Relaxed surfaces of W5Ti2BiRb (P4/nmm)

Miller indices refer to the conventional cell with roughly a = 4.5 Å, c = 19.3 Å. A slab's termination, or an adsorbate's site, needn't be the most stable one. Unless it was free, the lattice is the bulk crystal's, which may come from another functional.

A (001) slab (2 Bi, 2 Rb, 4 Ti and 10 W atoms), relaxed in r2SCAN+rVV10:
18
Lattice="4.4917 0 0 0 4.4917 0 0 0 32.2178" pbc="T T F"
Rb 3.369 3.369 7.846
Bi 1.123 1.123 9.632
Ti 3.369 1.123 11.444
Ti 1.123 3.369 11.444
W 1.123 1.123 12.965
W 3.369 3.369 12.985
W 3.369 1.123 14.53
W 1.123 3.369 14.53
W 1.123 1.123 16.1
W 3.369 3.369 16.118
W 3.369 1.123 17.688
W 1.123 3.369 17.688
W 1.123 1.123 19.233
W 3.369 3.369 19.253
Ti 3.369 1.123 20.774
Ti 1.123 3.369 20.774
Bi 3.369 3.369 22.586
Rb 1.123 1.123 24.372

A (100) slab (6 Bi, 6 Rb, 12 Ti and 30 W atoms), relaxed in r2SCAN+rVV10:
54
Lattice="4.4917 0 0 0 19.1743 0 0 0 27.1292" pbc="T T F"
Rb 3.369 11.838 7.003
Bi 3.369 6.021 7.396
Ti 1.123 14.928 7.809
W 3.369 0.072 8.026
W 3.369 3.006 8.047
Ti 1.123 4.477 7.966
W 3.369 16.323 7.98
W 1.123 1.578 8.139
W 1.123 17.748 8.093
Rb 1.123 7.949 9.668
Bi 1.123 12.788 9.847
Ti 3.369 14.592 10.038
Ti 3.369 4.712 10.096
W 1.123 16.088 10.171
W 3.369 17.648 10.237
W 1.123 0.043 10.267
W 3.369 1.616 10.279
W 1.123 3.18 10.258
Rb 3.369 11.069 12.218
Bi 3.369 6.508 12.432
Ti 1.123 14.48 12.368
W 3.369 16.005 12.402
W 3.369 0.026 12.473
W 1.123 1.621 12.494
W 3.369 3.209 12.487
Ti 1.123 4.715 12.489
W 1.123 17.583 12.455
Ti 3.369 14.459 14.64
W 1.123 15.966 14.642
W 3.369 17.553 14.636
W 3.369 1.591 14.674
W 1.123 3.169 14.727
Bi 1.123 12.666 14.697
W 1.123 19.148 14.657
Ti 3.369 4.694 14.761
Rb 1.123 8.105 14.911
W 1.123 1.527 16.892
W 3.369 15.994 16.871
W 1.123 17.558 16.851
W 3.369 19.132 16.862
W 3.369 3.086 16.958
Ti 1.123 14.462 17.034
Ti 1.123 4.582 17.091
Bi 3.369 6.386 17.282
Rb 3.369 11.225 17.462
W 3.369 1.426 19.036
W 3.369 17.596 18.99
W 1.123 2.852 19.149
W 1.123 16.168 19.083
W 1.123 19.102 19.103
Ti 3.369 14.697 19.163
Ti 3.369 4.247 19.32
Bi 1.123 13.154 19.734
Rb 1.123 7.336 20.126

A (101) slab (6 Bi, 6 Rb, 12 Ti and 30 W atoms), relaxed in r2SCAN+rVV10 with the first 20 atoms held:
54
Lattice="4.4917 0 0 0 19.6934 0 0 0 28.9604" pbc="T T F"
Ti 1.123 2.748 12.264
Ti 3.369 12.848 12.323
W 1.123 14.346 12.674
W 3.369 15.851 13.027
Rb 3.369 6.151 13.061
W 1.123 17.399 13.389
W 3.369 18.926 13.747
W 1.123 0.758 14.105
Bi 3.369 10.549 14.091
Ti 3.369 2.235 14.45
Ti 1.123 12.336 14.51
Bi 1.123 4.022 14.869
W 3.369 13.813 14.856
W 1.123 15.339 15.213
W 3.369 16.866 15.571
Rb 1.123 8.42 15.899
W 1.123 18.413 15.934
W 3.369 0.225 16.286
Ti 1.123 1.723 16.637
Ti 3.369 11.824 16.697
Rb 3.369 19.306 6.007
Ti 3.369 14.326 7.852
W 1.123 15.658 8.375
W 3.369 17.001 8.796
W 1.123 18.48 9.045
W 3.369 0.234 9.52
Bi 3.369 11.912 9.48
W 1.123 1.642 9.776
Ti 1.123 13.477 10.045
Ti 3.369 3.12 10.106
Bi 1.123 4.792 10.129
W 3.369 14.898 10.461
W 1.123 16.396 10.881
Rb 1.123 9.549 11.127
W 3.369 17.92 11.238
W 1.123 19.447 11.607
W 3.369 1.262 11.957
W 1.123 13.309 17.004
W 3.369 14.818 17.353
W 1.123 16.344 17.723
Rb 3.369 5.022 17.833
W 3.369 17.868 18.079
W 1.123 19.366 18.499
Bi 3.369 9.779 18.831
Ti 3.369 1.094 18.916
Ti 1.123 11.451 18.855
W 3.369 12.929 19.184
W 1.123 14.337 19.44
Bi 1.123 2.659 19.48
W 3.369 15.784 19.915
W 1.123 17.263 20.164
W 3.369 18.606 20.586
Ti 1.123 0.245 21.109
Rb 1.123 14.958 22.954

A (210) slab (12 Bi, 12 Rb, 24 Ti and 60 W atoms), relaxed in r2SCAN+rVV10:
108
Lattice="10.0437 0 0 0 19.1743 0 0 0 26.9481" pbc="T T F"
Rb 3.199 18.706 5.242
Bi 0.544 13.704 7.066
Ti 5.621 4.058 7.805
Rb 3.47 11.781 7.848
Ti 5.493 15.162 7.798
W 0.568 16.527 8.035
W 0.697 0.078 8.074
W 5.704 1.462 8.13
W 0.648 2.702 8.07
W 5.46 17.835 8.141
Bi 3.47 5.898 8.267
Ti 8.656 14.8 8.749
Ti 8.547 4.323 8.838
W 3.398 0.11 8.899
W 3.488 16.325 8.933
W 8.559 1.562 9.042
W 3.562 2.958 9.002
W 8.559 17.752 9.031
Rb 6.513 7.694 9.248
Bi 6.523 13.006 9.505
Ti 1.508 14.653 9.7
Ti 1.537 4.572 9.855
W 6.542 16.131 9.901
W 6.547 3.112 10.018
W 6.54 0.025 10.067
W 1.513 1.585 10.126
W 1.507 17.689 10.078
Rb 9.586 11.294 10.209
Ti 4.5 4.684 10.82
Bi 9.519 6.347 10.755
Ti 4.507 14.591 10.783
W 9.542 16.068 10.911
W 9.532 0.029 11.028
W 4.527 1.598 11.041
W 9.55 3.172 10.994
W 4.508 17.621 11.008
Rb 2.516 8.002 11.66
Bi 2.5 12.77 11.746
Ti 7.54 14.495 11.86
W 2.507 16.001 11.938
W 2.528 0.008 12.032
W 7.533 1.616 12.036
W 2.523 3.208 12.006
Ti 7.535 4.697 11.988
W 7.525 17.584 11.998
Rb 5.529 11.126 12.817
Ti 0.491 14.478 12.898
W 5.52 15.987 12.932
W 5.529 0.015 12.996
W 0.499 1.618 13.013
W 5.522 3.208 13.01
Ti 0.508 4.713 13.007
Bi 5.508 6.469 12.971
W 0.494 17.559 12.974
Ti 3.51 14.461 13.941
W 8.539 15.966 13.938
W 3.519 17.556 13.935
W 3.523 1.615 13.974
W 8.541 3.187 14.016
Bi 8.553 12.705 13.977
W 8.532 19.16 13.952
Ti 3.527 4.696 14.05
Rb 8.532 8.048 14.131
W 1.494 15.966 14.942
W 6.528 17.558 14.912
W 1.489 19.166 14.916
W 6.537 1.59 14.95
W 1.511 3.173 15.01
Ti 6.526 14.477 14.96
Ti 6.521 4.68 15.088
Bi 1.518 6.404 15.202
Rb 1.501 11.172 15.288
W 9.554 1.553 15.94
W 9.534 17.576 15.907
W 4.529 19.145 15.92
W 4.519 3.106 16.037
W 4.511 16.002 15.954
Ti 9.561 14.49 16.128
Ti 9.554 4.584 16.165
Bi 4.542 12.828 16.193
Rb 4.475 7.881 16.739
W 2.505 17.589 16.822
W 2.51 1.486 16.87
W 7.515 16.062 16.93
W 7.521 19.149 16.881
W 7.52 3.043 17.047
Ti 2.48 14.603 17.093
Ti 2.51 4.521 17.248
Bi 7.539 6.168 17.443
Rb 7.548 11.48 17.7
W 5.502 1.422 17.917
W 0.456 16.217 17.946
W 5.502 17.613 17.906
W 0.529 2.849 18.015
W 0.619 19.064 18.049
Ti 5.514 14.851 18.11
Ti 5.405 4.374 18.199
Bi 0.547 13.276 18.681
W 8.601 1.34 18.807
W 8.357 17.712 18.819
W 3.45 2.648 18.913
W 3.369 16.472 18.878
W 3.321 19.096 18.874
Rb 0.547 7.393 19.1
Ti 8.44 15.116 19.143
Ti 8.568 4.013 19.15
Bi 3.473 5.47 19.882
Rb 0.818 0.468 21.706

A (111) slab (8 Bi, 8 Rb, 16 Ti and 40 W atoms), relaxed in r2SCAN+rVV10:
72
Lattice="6.3522 0 0 3.1761 19.4356 0 0 0 27.9668" pbc="T T F"
Rb 6.352 14.141 5.863
Bi 3.176 13.226 7.45
W 1.602 1.05 8.221
W 4.751 1.05 8.221
Ti 1.5 3.662 8.36
Ti 4.852 3.662 8.36
W 3.176 15.909 8.849
W 6.352 16.152 8.854
W 3.176 18.757 9.301
W 6.352 18.781 9.355
Ti 4.702 14.067 9.736
Ti 8.003 14.067 9.736
W 3.176 2.343 9.919
W 6.352 2.311 9.954
Bi 3.176 5.43 9.987
Rb 6.352 7.016 10.009
Rb 3.176 10.501 10.116
W 4.757 16.977 10.648
W 7.947 16.977 10.648
Bi 6.352 12.002 10.977
W 1.59 0.591 11.257
W 4.762 0.591 11.257
Ti 1.594 3.651 11.718
Ti 4.758 3.651 11.718
W 3.176 15.085 11.795
W 6.352 15.082 11.787
W 3.176 18.204 12.478
W 6.352 18.189 12.479
Ti 4.776 13.271 13.021
Ti 7.929 13.271 13.021
W 3.176 1.872 13.063
W 6.352 1.881 13.065
Bi 6.352 5.119 13.639
W 4.764 16.293 13.66
W 7.94 16.293 13.66
Rb 3.176 6.708 13.88
Rb 6.352 9.614 14.087
W 1.588 0.029 14.306
W 4.764 0.029 14.306
Bi 3.176 11.202 14.328
Ti 1.6 3.051 14.945
Ti 4.753 3.051 14.945
W 3.176 14.44 14.902
W 6.352 14.449 14.903
W 3.176 17.553 15.489
W 6.352 17.568 15.488
W 3.176 1.239 16.179
W 6.352 1.236 16.172
Ti 4.77 12.671 16.249
Ti 7.934 12.671 16.249
W 4.766 15.73 16.71
W 7.938 15.73 16.71
Bi 3.176 4.32 16.99
W 4.757 18.78 17.319
W 7.947 18.78 17.319
Rb 6.352 5.821 17.851
Rb 3.176 9.305 17.958
Bi 6.352 10.892 17.98
W 3.176 14.01 18.012
W 6.352 13.978 18.048
Ti 1.525 2.254 18.231
Ti 4.827 2.254 18.231
W 6.352 16.976 18.612
W 3.176 17 18.665
W 3.176 0.169 19.113
W 6.352 0.412 19.118
Ti 4.676 12.66 19.607
Ti 8.029 12.66 19.607
W 4.778 15.271 19.746
W 7.927 15.271 19.746
Bi 6.352 3.095 20.517
Rb 3.176 2.18 22.104

A (102) slab (6 Bi, 6 Rb, 12 Ti and 30 W atoms), relaxed in r2SCAN+rVV10 with the first 28 atoms held:
54
Lattice="4.4917 0 0 0 21.1744 0 0 0 31.5827" pbc="T T F"
W 1.123 14.991 12.745
Ti 1.123 9.806 12.796
Rb 1.123 5.687 13.347
W 3.369 11.179 13.44
W 3.369 16.411 13.411
W 1.123 12.599 14.105
W 1.123 17.83 14.076
Rb 3.369 2.148 14.169
Ti 3.369 19.204 14.719
Ti 3.369 8.853 14.83
W 3.369 14.019 14.77
W 1.123 15.458 15.444
W 1.123 10.246 15.483
Bi 1.123 20.866 15.498
Bi 3.369 6.238 16.085
W 3.369 11.646 16.138
W 3.369 16.857 16.1
W 1.123 13.085 16.813
Ti 1.123 18.251 16.753
Ti 1.123 7.9 16.863
Rb 1.123 3.782 17.414
W 3.369 9.274 17.507
W 3.369 14.505 17.478
W 1.123 15.925 18.143
Rb 3.369 0.242 18.236
W 1.123 10.693 18.172
W 3.369 12.113 18.837
Ti 3.369 17.298 18.787
Bi 3.369 10.856 7.624
Ti 1.123 12.005 8.789
Rb 1.123 8.139 8.858
W 3.369 13.296 9.495
W 1.123 14.549 10.19
Ti 3.369 10.866 10.612
W 3.369 15.966 10.746
W 1.123 12.168 11.415
W 1.123 17.303 11.471
Bi 3.369 8.273 11.961
W 3.369 18.614 12.046
W 3.369 13.568 12.103
Ti 1.123 19.963 12.576
Ti 3.369 7.141 19.006
W 1.123 8.49 19.536
W 1.123 13.536 19.48
Bi 1.123 18.831 19.621
W 3.369 9.801 20.112
W 3.369 14.935 20.167
W 1.123 11.138 20.837
Ti 1.123 16.238 20.971
W 3.369 12.555 21.393
W 1.123 13.808 22.087
Rb 3.369 18.965 22.725
Ti 3.369 15.098 22.794
Bi 1.123 16.248 23.959

A (201) slab (10 Bi, 10 Rb, 20 Ti and 50 W atoms), relaxed in r2SCAN+rVV10 with the first 32 atoms held:
90
Lattice="4.4917 0 0 0 38.6108 0 0 0 26.8598" pbc="T T F"
Ti 1.123 3.717 11.479
Ti 3.369 23.023 11.479
Bi 1.123 24.845 11.693
Rb 3.369 7.189 11.886
Rb 1.123 29.332 12.218
Bi 3.369 11.675 12.411
Ti 1.123 13.498 12.625
Ti 3.369 32.804 12.625
W 3.369 15.005 12.801
W 1.123 34.332 12.804
W 1.123 16.562 12.984
W 3.369 35.867 12.984
W 3.369 18.119 13.166
W 1.123 37.446 13.168
W 3.369 0.393 13.351
W 1.123 19.698 13.351
W 1.123 1.949 13.533
W 3.369 21.233 13.531
Ti 3.369 3.456 13.71
Ti 1.123 22.761 13.71
Bi 1.123 5.279 13.923
Rb 3.369 26.233 14.116
Rb 1.123 9.765 14.449
Bi 3.369 30.719 14.642
Ti 3.369 13.237 14.855
Ti 1.123 32.542 14.855
W 1.123 14.765 15.034
W 3.369 34.049 15.032
W 3.369 16.3 15.214
W 1.123 35.606 15.214
W 1.123 17.879 15.399
W 3.369 37.163 15.397
Bi 3.369 12.859 7.414
Ti 3.369 33.69 8.053
Ti 1.123 14.284 8.178
W 3.369 15.748 8.419
W 1.123 35.073 8.428
W 1.123 17.165 8.677
W 3.369 36.484 8.658
W 3.369 18.688 8.76
W 1.123 37.995 8.76
W 3.369 0.892 9.041
W 1.123 20.183 9.03
Rb 3.369 26.261 9.018
W 1.123 2.338 9.148
Bi 1.123 5.49 9.115
W 3.369 21.627 9.147
Ti 1.123 23.048 9.234
Ti 3.369 3.844 9.315
Rb 1.123 10.537 9.287
Bi 3.369 31.461 9.987
Ti 3.369 13.782 10.279
Ti 1.123 33.126 10.33
W 1.123 15.302 10.592
W 3.369 34.604 10.564
W 3.369 16.85 10.789
W 1.123 36.152 10.784
W 1.123 18.407 10.968
W 3.369 37.707 10.965
W 1.123 0.651 11.154
W 3.369 19.958 11.153
W 3.369 2.192 11.345
W 1.123 21.505 11.334
W 1.123 0.107 15.553
W 3.369 19.42 15.554
W 3.369 1.654 15.747
W 1.123 20.965 15.774
Ti 3.369 22.426 16.002
Ti 1.123 3.174 16.055
Bi 1.123 24.135 16.358
Rb 3.369 6.412 17.011
Ti 1.123 13.129 17.074
Ti 3.369 32.516 17.135
Bi 3.369 11.472 17.221
W 3.369 14.649 17.233
W 1.123 33.942 17.207
W 1.123 16.082 17.338
W 3.369 35.382 17.333
Rb 1.123 29.318 17.389
W 3.369 17.584 17.63
W 1.123 36.881 17.596
W 1.123 19.096 17.695
W 3.369 38.408 17.673
W 1.123 1.216 17.919
W 3.369 20.495 17.954
Ti 3.369 2.68 18.16
Ti 1.123 21.861 18.281
Bi 1.123 4.113 18.912
Rb 3.369 24.906 19.252
Rb 1.123 17.251 20.764

A (201) slab (10 Bi, 10 Rb, 20 Ti and 50 W atoms), relaxed in r2SCAN+rVV10 with the first 30 atoms held:
90
Lattice="4.4917 0 0 0 38.6108 0 0 0 26.7207" pbc="T T F"
W 1.123 2.472 11.496
W 3.369 21.755 11.493
Ti 3.369 3.978 11.672
Ti 1.123 23.284 11.672
Bi 1.123 5.801 11.886
Rb 3.369 26.756 12.079
Rb 1.123 10.287 12.411
Bi 3.369 31.242 12.604
Ti 3.369 13.759 12.818
Ti 1.123 33.065 12.818
W 1.123 15.288 12.997
W 3.369 34.571 12.994
W 3.369 16.823 13.177
W 1.123 36.128 13.177
W 1.123 18.401 13.362
W 3.369 37.686 13.359
W 1.123 0.654 13.544
W 3.369 19.959 13.544
W 3.369 2.189 13.724
W 1.123 21.516 13.726
Ti 1.123 3.717 13.903
Ti 3.369 23.023 13.903
Bi 1.123 24.845 14.116
Rb 3.369 7.189 14.309
Rb 1.123 29.332 14.642
Bi 3.369 11.675 14.835
Ti 1.123 13.498 15.048
Ti 3.369 32.804 15.048
W 3.369 15.005 15.225
W 1.123 34.332 15.227
Rb 1.123 11.609 7.279
Bi 3.369 32.427 7.609
Ti 3.369 14.66 8.27
Ti 1.123 33.852 8.37
W 1.123 16.016 8.611
W 3.369 35.315 8.616
W 3.369 17.434 8.851
W 1.123 18.949 8.943
W 1.123 36.732 8.871
W 3.369 38.256 8.951
Rb 3.369 7.209 9.141
W 1.123 1.139 9.21
W 3.369 20.454 9.208
W 3.369 2.579 9.33
W 1.123 21.9 9.323
Bi 1.123 25.057 9.303
Ti 1.123 4.003 9.389
Ti 3.369 23.415 9.482
Rb 1.123 30.101 9.473
Bi 3.369 12.381 10.176
Ti 1.123 14.098 10.533
Ti 3.369 33.349 10.475
W 3.369 15.567 10.765
W 1.123 34.869 10.785
W 1.123 17.114 10.974
W 3.369 36.417 10.983
W 3.369 18.666 11.153
W 1.123 37.977 11.159
W 3.369 0.918 11.343
W 1.123 20.219 11.336
W 1.123 16.559 15.378
W 3.369 35.868 15.384
W 3.369 18.111 15.561
W 1.123 37.422 15.568
W 3.369 0.362 15.747
W 1.123 19.671 15.738
W 3.369 21.218 15.935
W 1.123 1.909 15.956
Ti 3.369 3.379 16.188
Ti 1.123 22.739 16.246
Bi 1.123 5.096 16.545
Rb 3.369 25.987 17.248
Ti 1.123 32.673 17.238
Ti 3.369 13.473 17.332
W 1.123 14.898 17.39
Bi 3.369 31.03 17.418
W 3.369 34.187 17.398
W 3.369 16.338 17.51
W 1.123 35.633 17.513
Rb 1.123 10.268 17.579
W 1.123 17.831 17.77
W 3.369 37.138 17.778
W 1.123 0.043 17.869
W 3.369 19.356 17.85
W 3.369 1.46 18.11
W 1.123 20.772 18.105
Ti 3.369 22.235 18.351
Ti 1.123 2.817 18.45
Bi 1.123 23.661 19.112
Rb 3.369 5.867 19.442

A (211) slab (12 Bi, 12 Rb, 24 Ti and 60 W atoms), relaxed in r2SCAN+rVV10 with the first 40 atoms held:
108
Lattice="10.0437 0 0 -4.0175 19.2793 0 0 0 27.8597" pbc="T T F"
W -3.515 17.061 11.758
Ti 8.537 5.632 11.946
Ti 1.507 15.531 11.918
W 3.515 4.101 12.106
W 8.537 2.564 12.267
Rb 6.528 12.054 12.283
W 3.515 0.984 12.433
W 4.52 18.703 12.596
Bi 6.528 7.562 12.753
W -0.502 17.144 12.759
Ti 1.507 5.737 12.945
Ti 4.52 15.636 12.917
W 6.528 4.228 13.103
Bi -0.502 13.81 13.109
W 1.507 2.669 13.266
W 6.528 1.109 13.429
Rb -0.502 9.318 13.579
W -2.511 18.808 13.595
W 2.511 17.271 13.756
Ti 4.52 5.841 13.943
Ti -2.511 15.74 13.916
W -0.502 4.311 14.104
W 4.52 2.774 14.265
Rb 2.511 12.264 14.28
W 9.542 1.193 14.43
W 0.502 18.912 14.594
Bi 2.511 7.771 14.751
W 5.524 17.353 14.757
Ti 7.533 5.946 14.942
Ti 0.502 15.845 14.915
W 2.511 4.437 15.1
Bi 5.524 14.019 15.106
W 7.533 2.878 15.264
W 2.511 1.319 15.427
Rb 5.524 9.527 15.577
W 3.515 19.017 15.593
W -1.507 17.48 15.754
Ti 0.502 6.051 15.941
Ti 3.515 15.949 15.914
W 5.524 4.52 16.102
Rb 9.022 0.3 5.965
Ti 6.646 4.669 7.881
W 1.62 3.194 8.221
Bi 4.462 6.472 8.16
Bi -2.45 14.049 8.416
W 1.69 0.566 8.535
W 6.487 2.053 8.47
Ti -0.485 4.913 8.814
W 2.431 18.337 8.805
Rb 7.5 8.403 8.886
Ti 2.432 15.609 8.87
W -2.447 17.083 8.863
W 4.553 3.624 9.138
W 9.567 2.175 9.326
W 4.447 0.657 9.382
Rb 0.462 12.29 9.552
W 5.558 18.449 9.657
Ti 2.538 5.267 9.838
Ti 5.651 15.471 9.791
W 0.483 16.963 9.802
W 7.539 3.839 10.12
W 2.53 2.311 10.364
W 7.53 0.756 10.458
Bi 0.47 7.115 10.523
W -1.495 18.522 10.686
Ti 5.513 5.5 10.822
Bi 3.554 13.779 10.847
Ti -1.509 15.437 10.797
W 3.524 16.96 10.753
W 0.503 3.986 11.081
Rb 3.533 8.894 11.08
W 5.523 2.441 11.32
W 0.489 0.884 11.461
W 1.504 18.597 11.646
W 0.504 2.984 16.214
W 5.538 1.418 16.399
W -3.514 19.14 16.539
Rb -1.524 12.688 16.78
W 1.506 17.595 16.779
Bi -1.545 7.803 17.013
Ti 6.54 16.082 17.038
W 8.528 4.621 17.107
Ti 3.518 6.145 17.063
W 3.504 3.059 17.174
Bi 1.539 14.467 17.337
W 8.539 1.546 17.401
W -0.522 19.27 17.496
W 4.513 17.743 17.739
Ti -0.529 16.315 18.021
W 1.525 4.619 18.058
Ti 6.401 6.11 18.069
W 6.494 3.132 18.203
Rb 1.546 9.291 18.308
W 6.503 0.127 18.534
W 1.579 1.645 18.477
W -2.544 17.957 18.721
W 4.456 4.498 18.997
Ti -0.423 5.973 18.99
Rb 4.552 13.179 18.974
Ti 2.493 16.668 19.046
W -0.422 3.245 19.055
W 4.337 1.736 19.325
W 9.583 0.25 19.39
Bi 4.459 7.533 19.444
W 0.389 18.387 19.638
Bi -2.453 15.11 19.7
Ti 5.407 16.912 19.979
Rb 7.048 2.002 21.894

A (212) slab (12 Bi, 12 Rb, 24 Ti and 60 W atoms), relaxed in r2SCAN+rVV10 with the first 42 atoms held:
108
Lattice="10.0437 0 0 2.0087 19.5907 0 0 0 28.6259" pbc="T T F"
W 1.507 0.617 12.179
W 9.542 5.426 12.198
Bi 5.524 15.187 12.205
W 4.52 3.914 12.515
Bi 2.511 8.935 12.489
W 8.537 18.695 12.496
W 9.542 2.358 12.841
Ti 3.515 17.189 12.812
Ti 7.533 7.139 12.865
Rb 5.524 10.766 13.131
W 4.52 0.823 13.162
W 2.511 5.654 13.176
W 7.533 4.12 13.498
Rb 8.537 13.768 13.529
W 11.55 18.88 13.484
W 2.511 2.585 13.819
Ti 10.546 7.345 13.848
Ti 6.528 17.395 13.795
W 7.533 1.029 14.145
W 5.524 5.838 14.164
Bi 11.55 15.599 14.171
W 0.502 4.326 14.481
Bi 8.537 9.347 14.455
W 4.52 19.107 14.462
W 5.524 2.77 14.807
Ti 3.515 7.551 14.831
Ti 9.542 17.601 14.778
W 0.502 1.235 15.128
W 8.537 6.066 15.142
Rb 1.507 11.178 15.097
W 7.533 19.292 15.45
W 3.515 4.532 15.464
Rb 4.52 14.18 15.495
W 8.537 2.997 15.785
Ti 6.528 7.757 15.814
Ti 2.511 17.807 15.761
W 3.515 1.441 16.111
W 1.507 6.25 16.13
Bi 7.533 16.011 16.137
W 6.528 4.738 16.447
Bi 4.52 9.759 16.421
W 10.546 19.519 16.428
Ti 2.617 5.603 7.944
Bi 10.476 7.404 8.052
W 7.65 4.159 8.439
Rb 6.629 13.758 8.461
Rb 3.502 9.331 8.617
W 2.464 3.02 8.78
Ti 5.543 5.905 8.853
W 7.735 1.497 9.028
W 0.544 4.648 9.283
W 2.487 0.015 9.43
Bi 9.604 15.288 9.547
W 5.582 3.21 9.636
W 9.561 18.336 9.64
W 0.469 1.714 9.831
Ti 8.547 6.344 9.822
Ti 4.423 16.83 9.951
W 3.519 4.942 10.237
W 5.563 0.244 10.26
Bi 6.489 8.253 10.334
W 8.559 3.452 10.633
W 2.519 18.388 10.554
Rb 9.536 10.093 10.713
Ti 1.485 6.684 10.788
Ti 7.603 16.868 10.791
W 3.524 1.921 10.883
Rb 2.41 13.654 11.004
W 6.527 5.198 11.194
W 8.551 0.433 11.261
W 5.538 18.49 11.521
W 1.506 3.689 11.581
Ti 10.543 16.988 11.704
W 6.521 2.151 11.878
Ti 4.495 6.917 11.871
W 1.513 3.205 16.747
Ti 5.548 18.029 16.755
Ti 9.545 7.958 16.922
W 6.529 1.666 17.045
W 4.506 6.456 17.105
W 1.508 0.157 17.432
W 9.528 4.923 17.365
Rb 7.634 11.292 17.622
W 4.511 3.434 17.743
Ti 2.44 8.078 17.835
Ti 8.559 18.262 17.838
Rb 10.551 14.853 17.913
W 9.52 1.903 17.993
W 7.525 6.558 18.072
Bi 3.555 16.693 18.292
W 4.516 0.413 18.389
W 2.472 5.111 18.366
Ti 5.621 8.116 18.675
W 7.566 3.641 18.795
Ti 11.541 18.602 18.804
W 2.453 2.146 18.99
W 10.527 6.61 18.986
Bi 10.484 9.658 19.079
W 5.548 5.34 19.196
W 7.491 0.707 19.343
W 10.344 3.858 19.597
W 5.571 2.335 19.846
Ti 4.5 19.041 19.773
Rb 6.541 15.615 20.009
W 0.385 1.196 20.187
Rb 3.415 11.188 20.165
Bi 9.611 17.541 20.574
Ti 7.427 19.343 20.682
